Relaxed point defects in ScMgAuO3 (R-3m)

Each is one defect in a periodic cell, named by the atoms that it adds and removes. Nearby atoms may have rearranged, and its site needn't be the most stable one. Unless it was free, the lattice is the bulk crystal's, which may come from another functional.

Mg in place of one O atom (Au18Mg19O53Sc18, charge -4), relaxed in r2SCAN:
108
Lattice="-4.8691 -8.4335 0 4.8691 -8.4335 0 1.623 -4.6853 17.2591" pbc="T T T"
Sc 3.261 -11.262 0.386
Sc 1.608 -2.832 0.389
O -0.008 -7.493 0.936
O -1.594 -4.915 0.932
O 1.583 -4.918 0.938
O -0.004 -13.143 1.035
O 1.481 -10.251 1.01
O -1.488 -10.241 1.012
O -3.268 -7.531 1.059
O 3.263 -7.533 1.06
O 0.001 -1.66 1.071
O -3.25 -11.354 2.672
O 3.248 -11.35 2.669
Mg -1.638 -10.369 2.934
Mg 1.625 -10.38 2.937
Mg -0.016 -7.548 2.873
Mg -1.624 -4.816 2.884
Mg 1.609 -4.826 2.888
Mg -0.01 -13.212 2.957
Mg -3.325 -7.651 2.998
Mg 3.312 -7.661 2.997
Mg -0.001 -1.936 3.012
O -0.012 -11.318 3.445
O -1.607 -14.206 3.509
O 1.597 -14.193 3.495
O -1.62 -8.493 3.511
O 1.595 -8.495 3.483
O -0.014 -5.716 3.557
O -0.004 -16.991 3.71
Au -2.736 -11.733 5.297
Au 2.711 -11.63 5.318
Au -0.029 -11.151 5.497
Au 1.609 -8.403 5.53
Au -1.562 -14.212 5.582
Au 1.577 -14.18 5.559
Au -1.645 -8.435 5.564
Au -0.003 -5.493 5.634
Au 0.017 -16.67 6.339
Mg 4.912 -10.927 6.474
O -0.055 -11.131 7.544
O -1.61 -13.99 7.641
O 1.61 -14 7.612
O -1.636 -8.347 7.623
O 1.607 -8.26 7.574
O 0.018 -5.433 7.733
O 3.541 -11.181 7.887
O -3.449 -11.138 7.945
Sc 1.7 -12.02 8.416
Sc -1.676 -12.06 8.47
Sc 3.27 -14.881 8.562
Sc 0.035 -9.276 8.577
Sc 3.187 -9.277 8.616
Sc 1.612 -6.451 8.623
Sc 0.005 -14.773 8.748
Sc 1.698 -17.713 8.752
Sc 4.868 -12.036 9.2
O 1.621 -10.21 9.367
O 0.012 -12.914 9.546
O 1.604 -15.813 9.617
O -1.561 -10.22 9.606
O -0.001 -7.413 9.625
O 3.281 -7.416 9.604
O 3.124 -13.095 9.667
O 1.749 -4.657 9.72
O 4.849 -9.967 9.759
Au 0.01 -12.99 11.61
Au 1.61 -15.865 11.686
Au 3.198 -13.081 11.7
Au -1.545 -10.229 11.66
Au 0.04 -7.486 11.687
Au 3.224 -7.463 11.681
Au 1.685 -4.677 11.748
Au 4.804 -10.098 11.772
Au 1.638 -10.504 11.876
O 1.62 -15.921 13.748
O -0.011 -13.089 13.678
O 3.26 -13.094 13.743
O -1.619 -10.253 13.715
O 0.019 -7.454 13.747
O 3.23 -7.443 13.746
O 4.862 -10.245 13.801
O 1.624 -4.66 13.789
Mg 1.613 -14.019 14.227
Mg 0.068 -11.168 14.205
Mg 3.174 -11.171 14.231
Mg 1.63 -19.629 14.266
Mg 3.278 -16.829 14.331
Mg -1.597 -14.013 14.332
Mg 4.857 -14.026 14.341
Mg -0.036 -16.809 14.367
Mg 1.625 -8.298 14.515
O 1.619 -10.174 14.75
O 1.613 -14.066 16.135
O -0.193 -11.392 16.14
O 1.62 -19.68 16.183
O -1.613 -14.102 16.246
O 3.421 -11.392 16.162
O -0.038 -16.87 16.283
O 3.265 -16.881 16.258
O 4.855 -14.107 16.255
O 1.622 -8.216 16.467
Sc 1.616 -10.32 16.894
Sc 1.62 -15.936 17.21
Sc -0.014 -13.134 17.226
Sc 3.249 -13.137 17.232
Sc -1.622 -10.359 17.238
Sc 4.86 -10.361 17.243
Sc 1.622 -4.708 17.198

Mg in place of one O atom (Au18Mg19O53Sc18, charge +3, atomic moments summing to 0.4 μB), loosely relaxed in r2SCAN:
108
Lattice="-4.8691 -8.4335 0 4.8691 -8.4335 0 1.623 -4.6853 17.2591" pbc="T T T"
Sc 0.006 -11.215 0.002
Sc 3.238 -11.216 0.005
O 0.025 -13.087 1.004
O 1.623 -10.281 1.032
O -0.04 -7.508 0.957
O 3.283 -7.507 0.959
O -1.651 -4.653 1.005
O 1.623 -4.659 1.018
O -1.741 -10.136 1.105
O 0.117 -1.703 1.108
Mg -3.246 -8.97 1.987
Mg -0.059 -7.563 2.931
Mg 3.302 -7.562 2.934
Mg 0.022 -13.199 2.962
Mg 1.623 -10.331 2.999
Mg -1.65 -4.764 2.963
Mg 1.622 -4.755 2.995
Mg -1.509 -10.479 3.114
Mg -0.114 -2.041 3.118
O 0.136 -16.963 3.436
O -1.762 -8.534 3.432
O -1.604 -14.124 3.478
O -3.247 -11.262 3.462
O 1.62 -8.445 3.471
O -0.023 -5.691 3.471
O 1.621 -14.041 3.602
O 0.086 -11.353 3.552
O 3.16 -11.352 3.552
Mg 1.624 -15.851 4.188
Au -1.606 -14.109 5.55
Au -0.009 -5.673 5.542
Au -0.137 -17.053 5.598
Au -3.244 -11.283 5.552
Au 0.034 -11.279 5.626
Au 3.213 -11.274 5.624
Au -1.483 -8.632 5.592
Au 1.625 -8.425 5.553
Au 1.617 -13.813 5.687
O -0.027 -16.892 7.616
O -1.609 -14.067 7.587
O -3.243 -11.256 7.583
O -1.598 -8.467 7.607
O 1.627 -8.453 7.597
O -0.006 -5.633 7.577
O 1.615 -14.005 7.686
O 0.023 -11.256 7.651
O 3.222 -11.249 7.65
Sc -0.01 -14.994 8.646
Sc -1.625 -12.195 8.623
Sc -3.247 -9.391 8.637
Sc -1.614 -6.562 8.619
Sc 1.625 -6.565 8.598
Sc 0.004 -3.759 8.612
Sc 0.008 -9.377 8.663
Sc 3.24 -9.376 8.672
Sc 1.622 -12.179 8.759
O 1.628 -15.946 9.59
O 3.282 -13.137 9.633
O -1.632 -10.322 9.621
O 4.881 -10.325 9.624
O 0.006 -7.487 9.606
O 3.237 -7.488 9.626
O 1.623 -4.695 9.611
O -0.034 -13.132 9.663
O 1.622 -10.284 9.672
Au 1.617 -15.939 11.634
Au 0.008 -7.49 11.647
Au -0.016 -13.107 11.706
Au 3.261 -13.099 11.666
Au -1.63 -10.291 11.663
Au 1.626 -10.272 11.711
Au 4.871 -10.293 11.67
Au 3.242 -7.481 11.672
Au 1.619 -4.671 11.663
O 1.618 -15.925 13.698
O 3.247 -13.079 13.724
O -1.623 -10.27 13.734
O 4.865 -10.275 13.741
O 0.006 -7.488 13.71
O 3.246 -7.477 13.744
O 0.012 -13.091 13.787
O 1.628 -10.271 13.774
O 1.612 -4.658 13.755
Mg 1.647 -14.056 14.15
Mg 1.623 -19.64 14.182
Mg 0.001 -16.839 14.231
Mg 3.246 -16.829 14.185
Mg 4.85 -14.051 14.153
Mg -1.626 -14.035 14.179
Mg -0.003 -11.202 14.194
Mg 3.249 -11.216 14.234
Mg 1.623 -8.399 14.244
O 1.66 -19.634 16.196
O 0.013 -16.801 16.233
O 3.244 -16.797 16.198
O 1.665 -14.085 16.154
O 4.83 -14.08 16.156
O -1.626 -13.996 16.187
O -0.041 -11.2 16.203
O 3.248 -11.212 16.218
O 1.61 -8.366 16.24
Sc 0.118 -13.106 16.949
Sc 6.375 -13.103 16.959
Sc 3.245 -18.593 17.123
Sc -0.007 -18.71 17.242
Sc 3.244 -13.078 17.25
Sc 1.628 -10.277 17.242
Sc 3.247 -7.497 17.195

Mg in place of one O atom (Au18Mg19O53Sc18, charge -1, atomic moments summing to 0.7 μB), relaxed in r2SCAN:
108
Lattice="-4.8691 -8.4335 0 4.8691 -8.4335 0 1.623 -4.6853 17.2591" pbc="T T T"
Sc 3.237 -5.657 0.004
Sc 1.616 -2.83 0.005
Sc 3.24 -11.273 0.386
O -0.015 -13.147 1.03
O -1.614 -10.314 0.991
O 1.458 -10.24 0.998
O -3.254 -7.534 1.027
O -0.012 -7.521 1.027
O 3.236 -7.526 1.039
O -1.629 -4.907 1.009
O 1.617 -4.753 1.008
O 0.128 -1.802 0.992
O 3.239 -11.284 2.594
Mg -1.651 -10.336 2.927
Mg 1.618 -10.336 2.946
Mg -0.016 -13.171 2.976
Mg -3.322 -7.607 2.997
Mg 3.286 -7.609 3.009
Mg -0.017 -7.528 2.983
Mg 1.607 -4.761 2.952
Mg -1.641 -4.74 2.968
Mg -0.018 -1.884 2.971
O -3.27 -11.304 3.305
O -1.623 -14.154 3.513
O 1.585 -14.157 3.516
O -0.021 -11.274 3.477
O -1.639 -8.475 3.529
O 1.603 -8.469 3.545
O -0.018 -16.947 3.642
O -0.012 -5.667 3.579
Au 2.747 -11.652 5.295
Au -2.661 -11.643 5.416
Au 0.036 -11.106 5.541
Au -1.575 -14.194 5.575
Au 1.567 -14.163 5.577
Au -1.65 -8.436 5.581
Au 1.643 -8.438 5.597
Au 0.003 -5.471 5.647
Au 0.019 -16.636 6.374
Mg 4.832 -10.856 6.475
O -1.586 -14.008 7.628
O 1.625 -13.972 7.629
O 0.044 -11.085 7.603
O -1.587 -8.361 7.643
O 1.633 -8.373 7.661
O 0.017 -5.419 7.728
O -3.468 -11.147 7.856
O 3.466 -11.141 7.924
Sc -1.663 -12.058 8.41
Sc 1.695 -12.057 8.489
Sc 3.273 -14.888 8.565
Sc 1.628 -6.459 8.569
Sc 0.018 -14.778 8.748
Sc -3.173 -9.279 8.694
Sc 0.013 -9.269 8.682
Sc 3.197 -9.287 8.753
Sc 4.886 -12.073 9.154
O 1.612 -15.833 9.602
O 0.008 -12.918 9.56
O -1.604 -10.251 9.612
O 0.014 -7.378 9.63
O 3.295 -7.39 9.618
O 3.147 -13.108 9.702
O 1.612 -10.235 9.66
O 1.769 -4.655 9.679
O 4.906 -10.011 9.764
Au 0.001 -13.023 11.602
Au 1.628 -15.884 11.663
Au 3.215 -13.119 11.725
Au -1.618 -10.263 11.664
Au 1.62 -10.253 11.703
Au 0.006 -7.444 11.677
Au 3.259 -7.446 11.675
Au 1.682 -4.677 11.707
Au 4.882 -10.155 11.768
O 1.633 -15.933 13.723
O -0.004 -13.109 13.653
O -1.629 -10.284 13.719
O -0.002 -7.495 13.726
O 3.23 -7.497 13.729
O 3.26 -13.126 13.763
O 1.622 -10.281 13.752
O 4.867 -10.298 13.789
O 1.607 -4.691 13.752
Mg -1.614 -14.049 14.246
Mg 1.607 -14.05 14.238
Mg -0.007 -11.244 14.235
Mg 1.628 -19.677 14.27
Mg 3.26 -16.853 14.335
Mg -0.004 -16.849 14.285
Mg 4.868 -14.079 14.345
Mg 3.24 -11.244 14.27
Mg 1.604 -8.412 14.349
O 1.61 -19.697 16.197
O -0.013 -16.898 16.206
O -1.605 -14.07 16.168
O 1.59 -14.061 16.159
O -0.016 -11.299 16.159
O 3.246 -11.272 16.193
O 3.261 -16.884 16.275
O 4.856 -14.104 16.276
O 1.593 -8.442 16.285
Sc 1.613 -15.944 17.221
Sc -0.011 -13.141 17.243
Sc 3.231 -13.143 17.229
Sc -1.628 -10.346 17.241
Sc 1.608 -10.345 17.219
Sc 1.621 -4.714 17.231

Mg in place of one O atom (Au18Mg19O53Sc18, charge -3, atomic moments summing to 0.8 μB), loosely relaxed in r2SCAN:
108
Lattice="-4.8691 -8.4335 0 4.8691 -8.4335 0 1.623 -4.6853 17.2591" pbc="T T T"
Sc -3.243 -5.664 0.001
Sc 3.242 -5.666 0.003
Sc -3.236 -11.283 0.364
Sc 3.242 -11.277 0.356
O -0.002 -13.14 1.008
O -1.493 -10.241 0.997
O 1.492 -10.244 0.993
O -3.245 -7.545 0.999
O -0.002 -7.529 1.012
O 3.246 -7.543 1.001
O -1.612 -4.903 0.995
O 1.613 -4.907 1.007
O 0.005 -1.733 0.956
O -3.251 -11.309 2.631
O 3.253 -11.307 2.621
Mg 0 -1.904 2.942
Mg 0.001 -13.178 2.962
Mg 1.638 -10.352 2.951
Mg -1.636 -10.35 2.953
Mg -3.308 -7.614 2.974
Mg 3.31 -7.617 2.976
Mg 0.001 -7.532 2.967
Mg -1.622 -4.758 2.96
Mg 1.628 -4.759 2.971
O -1.61 -14.166 3.414
O 1.616 -14.16 3.382
O 0.001 -11.282 3.45
O -1.621 -8.474 3.528
O 1.622 -8.476 3.532
O 0.001 -16.975 3.594
O 0.002 -5.68 3.587
Au 2.699 -11.751 5.332
Au -2.691 -11.704 5.339
Au 1.431 -14.245 5.549
Au 0.004 -11.134 5.54
Au -1.48 -14.212 5.563
Au -1.652 -8.423 5.582
Au 1.646 -8.425 5.585
Au -0.002 -5.467 5.662
Au 0.005 -16.63 6.387
Mg 4.861 -10.915 6.474
O 0.003 -11.092 7.629
O -1.608 -8.338 7.647
O -1.674 -13.932 7.696
O 1.678 -13.923 7.709
O 1.613 -8.342 7.65
O 0.004 -5.405 7.758
O -3.473 -11.156 7.932
O 3.466 -11.15 7.937
Sc -1.68 -12.047 8.503
Sc 1.68 -12.047 8.513
Sc 3.254 -14.868 8.599
Sc 0.005 -14.757 8.619
Sc 0.001 -9.259 8.64
Sc 1.615 -6.438 8.606
Sc 1.671 -17.701 8.68
Sc 3.196 -9.269 8.701
Sc 4.871 -12.05 9.181
O 1.566 -15.827 9.606
O -0.006 -12.919 9.585
O -1.606 -10.202 9.639
O 3.307 -7.386 9.608
O 3.147 -13.087 9.746
O 1.601 -10.198 9.662
O 0.001 -7.39 9.66
O 4.873 -9.984 9.783
O 1.727 -4.654 9.756
Au -0.01 -13.036 11.617
Au 1.594 -15.888 11.664
Au 3.209 -13.113 11.748
Au -1.622 -10.237 11.675
Au 1.619 -10.216 11.705
Au 0.014 -7.465 11.699
Au 3.266 -7.442 11.667
Au 4.869 -10.117 11.786
Au 1.674 -4.685 11.77
O 1.616 -15.944 13.733
O -0.011 -13.113 13.671
O -1.627 -10.28 13.724
O 3.232 -7.496 13.729
O 3.256 -13.122 13.776
O 1.624 -10.253 13.763
O 4.869 -10.275 13.813
O 0.014 -7.507 13.752
O 1.624 -4.693 13.812
Mg 1.607 -14.055 14.227
Mg -0.002 -11.237 14.224
Mg 1.63 -19.665 14.269
Mg 3.259 -16.852 14.335
Mg -1.602 -14.069 14.308
Mg 4.864 -14.082 14.328
Mg 3.239 -11.236 14.255
Mg -0.025 -16.834 14.366
Mg 1.627 -8.393 14.43
O 1.614 -14.065 16.132
O -0.013 -11.293 16.137
O 1.626 -19.676 16.18
O -1.586 -14.094 16.215
O 4.838 -14.102 16.232
O 3.254 -11.29 16.16
O -0.04 -16.879 16.281
O 3.274 -16.888 16.261
O 1.629 -8.427 16.359
Sc 1.622 -15.939 17.221
Sc -0.001 -13.145 17.22
Sc 3.245 -13.146 17.218
Sc 1.623 -10.356 17.205
Sc 1.627 -4.714 17.179

Mg in place of one O atom (Au18Mg19O53Sc18, charge -5, atomic moments summing to 0.8 μB), relaxed in r2SCAN:
108
Lattice="-4.8691 -8.4335 0 4.8691 -8.4335 0 1.623 -4.6853 17.2591" pbc="T T T"
Sc 3.225 -5.673 0.054
Sc 3.245 -11.254 0.367
Sc 1.591 -2.819 0.384
O -0.019 -7.488 0.931
O -1.595 -4.909 0.916
O 1.531 -4.891 0.912
O 0.024 -13.107 1.019
O -1.499 -10.24 1.024
O 1.465 -10.241 1.001
O 3.251 -7.573 1.033
O -0.016 -1.66 1.045
O -3.277 -7.525 1.051
O 3.228 -11.341 2.634
O -3.285 -11.335 2.673
Mg 1.614 -10.364 2.934
Mg -0.03 -7.545 2.873
Mg -1.639 -4.798 2.873
Mg 1.564 -4.807 2.871
Mg -0.029 -13.18 2.953
Mg -1.669 -10.378 2.959
Mg -3.338 -7.624 2.994
Mg 3.3 -7.622 2.991
Mg -0.031 -1.922 2.985
O -1.647 -14.152 3.229
O 1.595 -14.16 3.462
O -0.02 -11.286 3.462
O -1.641 -8.489 3.51
O 1.584 -8.483 3.471
O -0.052 -5.717 3.549
O -0.007 -16.99 3.664
Au -2.662 -12.076 5.345
Au 2.716 -11.521 5.326
Au -1.333 -14.526 5.525
Au 1.581 -14.122 5.543
Au -0.056 -11.146 5.524
Au 1.615 -8.378 5.527
Au -1.649 -8.409 5.561
Au -0.01 -5.519 5.64
Au 0.061 -16.741 6.353
Mg 0.148 -2.58 6.456
O 1.646 -13.97 7.617
O -0.062 -11.135 7.578
O -1.611 -8.331 7.618
O 1.607 -8.233 7.579
O 0.026 -5.439 7.75
O -1.651 -13.907 7.821
O 3.569 -11.205 7.862
O -3.399 -11.173 7.965
Sc 1.716 -12.012 8.431
Sc 3.279 -14.873 8.576
Sc -1.65 -12.057 8.602
Sc 0.053 -9.262 8.575
Sc 3.213 -9.277 8.554
Sc -0.005 -14.749 8.677
Sc -3.169 -9.272 8.702
Sc 1.639 -6.428 8.66
Sc 4.873 -12.025 9.202
O 1.655 -10.191 9.355
O 1.594 -15.815 9.598
O 0.088 -12.914 9.585
O -1.55 -10.161 9.64
O 3.312 -7.453 9.6
O -0.004 -7.414 9.645
O 3.14 -13.087 9.686
O 4.859 -9.965 9.739
O 1.697 -4.647 9.812
Au 0.032 -12.998 11.63
Au 1.598 -15.867 11.666
Au 3.197 -13.082 11.713
Au -1.557 -10.203 11.681
Au 0.03 -7.486 11.693
Au 3.238 -7.482 11.67
Au 4.811 -10.1 11.754
Au 1.66 -4.671 11.82
Au 1.655 -10.503 11.871
O 1.61 -15.927 13.737
O -0.018 -13.095 13.691
O -1.628 -10.258 13.733
O 0.012 -7.459 13.749
O 3.231 -7.451 13.74
O 3.253 -13.099 13.758
O 4.861 -10.251 13.789
O 1.623 -4.663 13.855
Mg 1.607 -14.028 14.224
Mg 0.061 -11.175 14.204
Mg 3.178 -11.173 14.238
Mg 1.62 -19.626 14.291
Mg 3.268 -16.829 14.325
Mg -1.596 -14.027 14.342
Mg 4.847 -14.036 14.344
Mg -0.039 -16.822 14.372
Mg 1.622 -8.307 14.495
O 1.614 -10.182 14.74
O 1.597 -14.061 16.129
O -0.205 -11.394 16.134
O 1.6 -19.661 16.202
O 3.261 -16.869 16.244
O 4.836 -14.113 16.247
O 3.425 -11.374 16.169
O -0.046 -16.874 16.287
O -1.612 -14.108 16.25
O 1.605 -8.205 16.439
Sc 1.609 -10.308 16.885
Sc 1.608 -15.932 17.21
Sc -0.022 -13.129 17.234
Sc 3.24 -13.132 17.224
Sc -1.63 -10.348 17.236
Sc 1.607 -4.703 17.189

Mg in place of one Au atom (Au17Mg19O54Sc18, charge +1), relaxed in r2SCAN:
108
Lattice="-4.8691 -8.4335 0 4.8691 -8.4335 0 1.623 -4.6853 17.2591" pbc="T T T"
O 0.001 -13.119 1.041
O -1.624 -10.307 1.044
O 1.624 -10.308 1.043
O -3.257 -7.504 1.044
O 0 -7.5 1.048
O 3.26 -7.504 1.048
O -1.625 -4.686 1.044
O 1.625 -4.684 1.046
O 0.002 -1.86 1.042
Mg -0.002 -13.112 2.986
Mg -1.626 -10.305 2.99
Mg 1.624 -10.305 2.991
Mg -3.271 -7.504 2.985
Mg 0 -7.496 2.996
Mg 3.275 -7.505 2.992
Mg -1.623 -4.683 2.991
Mg 1.622 -4.683 2.993
Mg 0.001 -1.84 2.982
O -1.617 -14.061 3.542
O 1.615 -14.061 3.54
O -3.258 -11.233 3.542
O -0.001 -11.239 3.536
O 3.257 -11.233 3.538
O -1.638 -8.429 3.545
O 1.638 -8.429 3.542
O -0.002 -5.622 3.539
O 0.004 -16.865 3.706
Mg 0.05 -16.873 5.635
Au -1.588 -14.092 5.588
Au 1.588 -14.092 5.586
Au -3.279 -11.204 5.588
Au 0.002 -11.241 5.584
Au 3.29 -11.209 5.583
Au -1.679 -8.432 5.589
Au 1.683 -8.43 5.584
Au 0.003 -5.623 5.584
O 0.005 -16.867 7.555
O -1.615 -14.066 7.617
O 1.614 -14.066 7.614
O -3.252 -11.234 7.617
O 0.001 -11.247 7.616
O 3.253 -11.239 7.612
O -1.638 -8.438 7.614
O 1.635 -8.435 7.61
O 0.001 -5.625 7.617
Sc -1.619 -12.181 8.632
Sc 1.621 -12.181 8.636
Sc 0.003 -9.374 8.627
Sc 3.256 -9.367 8.639
Sc -1.62 -6.558 8.633
Sc 1.622 -6.56 8.638
Sc 0.001 -3.751 8.635
Sc 1.617 -17.801 8.661
Sc 0.001 -15.001 8.653
O 1.626 -15.928 9.625
O 0.001 -13.117 9.62
O 3.244 -13.118 9.614
O -1.619 -10.306 9.618
O 1.626 -10.305 9.614
O 4.866 -10.308 9.623
O -0.001 -7.502 9.613
O 3.247 -7.499 9.62
O 1.628 -4.684 9.614
Au 1.623 -15.929 11.678
Au 0 -13.115 11.672
Au 3.243 -13.118 11.668
Au -1.621 -10.302 11.671
Au 1.622 -10.305 11.669
Au 4.865 -10.307 11.675
Au -0.002 -7.498 11.667
Au 3.248 -7.498 11.674
Au 1.625 -4.683 11.668
O 1.624 -15.932 13.734
O 0.003 -13.12 13.729
O 3.246 -13.121 13.725
O -1.62 -10.309 13.729
O 1.625 -10.311 13.727
O 4.869 -10.311 13.731
O 0.001 -7.501 13.725
O 3.247 -7.501 13.731
O 1.625 -4.688 13.727
Mg 4.869 -14.06 14.249
Mg 1.625 -19.68 14.252
Mg 0.001 -16.871 14.26
Mg 3.247 -16.87 14.258
Mg -1.62 -14.06 14.251
Mg 1.624 -14.058 14.258
Mg 0.002 -11.247 14.258
Mg 3.246 -11.249 14.258
Mg 1.623 -8.438 14.258
O 1.623 -19.674 16.212
O 0 -16.868 16.219
O 3.248 -16.866 16.219
O -1.619 -14.058 16.211
O 1.625 -14.053 16.219
O 4.866 -14.057 16.211
O 0.001 -11.245 16.22
O 3.247 -11.246 16.22
O 1.623 -8.434 16.219
Sc 1.623 -15.929 17.249
Sc -1.624 -10.309 17.249
Sc 3.247 -7.496 17.25
Sc 1.624 -4.685 17.228
Sc 0 -13.12 17.25
Sc 3.248 -13.118 17.253
Sc 1.625 -10.309 17.254
Sc 4.869 -10.309 17.251
Sc 0.002 -7.495 17.25

Sc in place of one O atom (Au18Mg18O53Sc19, charge +1), relaxed in r2SCAN:
108
Lattice="-4.8691 -8.4335 0 4.8691 -8.4335 0 1.623 -4.6853 17.2591" pbc="T T T"
Sc 1.603 -13.889 0.142
Sc 4.714 -8.493 0.125
O -1.642 -10.257 0.946
O 1.594 -10.286 0.922
O -1.507 -4.549 0.91
O -0.056 -2.036 0.899
O -0.149 -12.981 0.969
O -0.051 -7.506 0.955
O 3.056 -7.434 0.965
O 1.601 -4.674 0.992
O 0.312 -16.779 2.264
O 1.703 -14.353 2.283
Mg 0.068 -1.859 2.841
Mg 0.102 -13.184 2.898
Mg -1.574 -10.38 2.879
Mg 1.666 -10.319 2.872
Mg 0.09 -7.508 2.891
Mg 3.372 -7.543 2.893
Mg -1.605 -4.736 2.853
Mg 1.682 -4.726 2.965
O 0.058 -11.279 3.428
O 3.295 -11.263 3.394
O 1.703 -8.449 3.435
O -1.53 -14.106 3.5
O -3.203 -11.262 3.465
O -1.511 -8.502 3.477
Sc -3.271 -7.479 3.458
O 0.024 -5.653 3.467
Au 1.702 -13.59 5.215
Au 4.562 -8.775 5.206
Au 3.272 -11.258 5.457
Au -3.225 -11.219 5.538
Au 0.014 -11.247 5.49
Au 1.657 -8.423 5.501
Au -0.02 -5.66 5.54
Au -1.514 -14.131 5.588
Au -1.413 -8.573 5.56
Mg 1.341 -15.772 6.62
O 0.003 -11.245 7.54
O 3.244 -11.242 7.517
O 1.628 -8.444 7.549
O -3.239 -11.182 7.598
O -1.772 -8.357 7.598
O -0.049 -5.66 7.597
O -1.529 -14.114 7.657
O 0.112 -16.751 7.836
O 1.567 -14.217 7.831
Sc -1.625 -12.192 8.526
Sc 1.619 -12.213 8.541
Sc 1.631 -6.559 8.527
Sc 0.01 -3.753 8.512
Sc 0.013 -9.383 8.578
Sc 3.275 -9.356 8.552
Sc 1.602 -17.851 8.846
Sc 3.273 -14.956 8.823
Sc -0.024 -14.977 9.044
O 1.629 -10.316 9.547
O 3.271 -13.038 9.598
O 4.814 -10.379 9.633
O -1.557 -10.336 9.617
O 0.05 -7.541 9.6
O 1.622 -4.684 9.553
O -0.018 -12.993 9.673
O 3.127 -7.543 9.663
O 1.705 -15.976 9.799
Au 3.257 -13.075 11.635
Au 1.596 -10.317 11.603
Au 0.004 -7.508 11.647
Au 1.618 -4.658 11.618
Au -0.041 -13.029 11.713
Au 4.873 -10.356 11.687
Au -1.614 -10.332 11.674
Au 3.189 -7.479 11.691
Au 1.654 -15.964 11.797
O 3.237 -13.103 13.683
O -1.656 -10.318 13.735
O 1.576 -10.318 13.673
O -0.031 -7.48 13.71
O 3.232 -7.442 13.737
O 1.611 -4.647 13.692
O 1.607 -15.932 13.82
O -0.045 -13.081 13.774
O 4.895 -10.328 13.752
Mg 1.604 -14.031 14.143
Mg -0.037 -16.872 14.211
Mg 3.235 -16.883 14.239
Mg 4.865 -14.028 14.196
Mg 3.222 -11.226 14.186
Mg 1.609 -8.432 14.151
Mg -1.671 -14.011 14.306
Mg -0.04 -11.212 14.318
Mg 1.635 -19.69 14.389
O -0.05 -16.849 16.145
O 1.598 -14.029 16.095
O 3.199 -11.216 16.128
O 1.634 -8.448 16.082
O 3.201 -16.895 16.189
O 4.861 -13.995 16.163
O -1.686 -13.932 16.293
O -0.131 -11.245 16.301
O 1.707 -19.723 16.395
Sc 0.108 -13.177 17.076
Sc -0.006 -7.491 17.107
Sc 1.582 -15.92 17.167
Sc 3.217 -13.082 17.172
Sc 1.611 -10.269 17.188
Sc 4.819 -10.276 17.201
Sc 3.207 -7.503 17.174

Sc in place of one O atom (Au18Mg18O53Sc19, charge +3), loosely relaxed in r2SCAN:
108
Lattice="-4.8691 -8.4335 0 4.8691 -8.4335 0 1.623 -4.6853 17.2591" pbc="T T T"
Sc 0.088 -11.198 0.01
Sc -1.572 -8.395 0.076
Sc -3.19 -5.604 0.075
O 0.022 -13.097 1.017
O -1.591 -10.299 1.015
O 1.688 -10.271 1.065
O -3.217 -7.48 1.119
O 1.67 -4.658 1.078
O 3.331 -7.621 1.204
O 0.284 -7.355 1.204
O -1.344 -4.508 1.205
O -0.062 -1.741 1.2
Mg 1.999 -6.515 2.243
Mg 0.245 -3.456 2.222
Sc 3.661 -9.14 2.769
Mg -0.167 -13.233 2.981
Mg 1.346 -10.459 3.021
Mg -1.814 -10.382 2.978
Mg -3.311 -7.523 3.13
Mg -0.104 -7.587 3.197
Mg -1.747 -4.721 3.193
O 3.219 -11.13 3.392
O 1.713 -8.502 3.392
O 1.506 -14.063 3.526
O -0.226 -11.366 3.527
O -1.703 -8.523 3.54
O 0.054 -5.595 3.533
O -1.744 -14.146 3.573
O -3.397 -11.287 3.568
Mg 1.709 -4.622 4.315
Au 0.006 -16.849 5.103
Au 3.255 -11.165 5.512
Au 1.697 -8.46 5.521
Au 1.579 -14.053 5.615
Au -0.099 -11.304 5.59
Au -1.667 -8.457 5.631
Au -0.169 -5.732 5.649
Au -1.459 -14.348 5.654
Au -3.411 -10.936 5.653
O 0.023 -16.857 7.605
O 1.642 -14.068 7.638
O 3.255 -11.253 7.553
O -0.004 -11.25 7.609
O -1.628 -8.412 7.65
O 1.618 -8.423 7.56
O -1.595 -14.091 7.658
O -3.252 -11.196 7.657
O -0.031 -5.647 7.651
Sc 1.625 -12.174 8.636
Sc 4.865 -12.167 8.645
Sc 0.006 -9.374 8.637
Sc 3.281 -9.352 8.558
Sc 1.593 -17.775 8.67
Sc 0.01 -15.033 8.656
Sc 3.245 -14.993 8.724
Sc -1.612 -12.176 8.66
Sc 1.632 -6.573 8.662
O 0.013 -13.105 9.641
O 3.247 -13.086 9.649
O -1.604 -10.306 9.646
O 1.643 -10.295 9.612
O 4.839 -10.313 9.643
O 3.231 -7.52 9.644
O 1.62 -4.683 9.618
O 1.631 -15.919 9.69
O 0.024 -7.513 9.654
Au 1.68 -15.889 11.723
Au 0.041 -13.08 11.686
Au 3.272 -13.088 11.694
Au -1.57 -10.293 11.69
Au 1.653 -10.29 11.672
Au 4.886 -10.302 11.685
Au 0.038 -7.5 11.698
Au 3.262 -7.482 11.685
Au 1.651 -4.671 11.667
O 1.683 -4.655 13.746
O 1.714 -15.88 13.793
O 0.068 -13.065 13.766
O 3.3 -13.089 13.772
O -1.545 -10.281 13.77
O 1.683 -10.277 13.771
O 4.941 -10.285 13.77
O 0.056 -7.474 13.775
O 3.307 -7.448 13.771
Mg 0.077 -16.827 14.124
Mg 1.703 -19.652 14.205
Mg -1.554 -14.001 14.203
Mg 4.929 -14.027 14.2
Mg 3.31 -11.216 14.213
Mg 1.686 -8.399 14.212
Mg 3.313 -16.851 14.257
Mg 1.675 -14.009 14.256
Mg 0.067 -11.207 14.286
O 1.725 -19.634 16.239
O 0.092 -16.819 16.153
O -1.534 -13.988 16.237
O 4.949 -14.013 16.215
O 3.358 -11.214 16.236
O 1.709 -8.355 16.234
O 3.327 -16.867 16.274
O 1.666 -13.987 16.274
O 0.069 -11.204 16.325
Sc 0.12 -18.63 17.074
Sc -1.46 -15.88 17.062
Sc -3.162 -13.072 17.192
Sc 3.305 -13.117 17.174
Sc 1.711 -10.261 17.202
Sc 0.034 -7.454 17.174
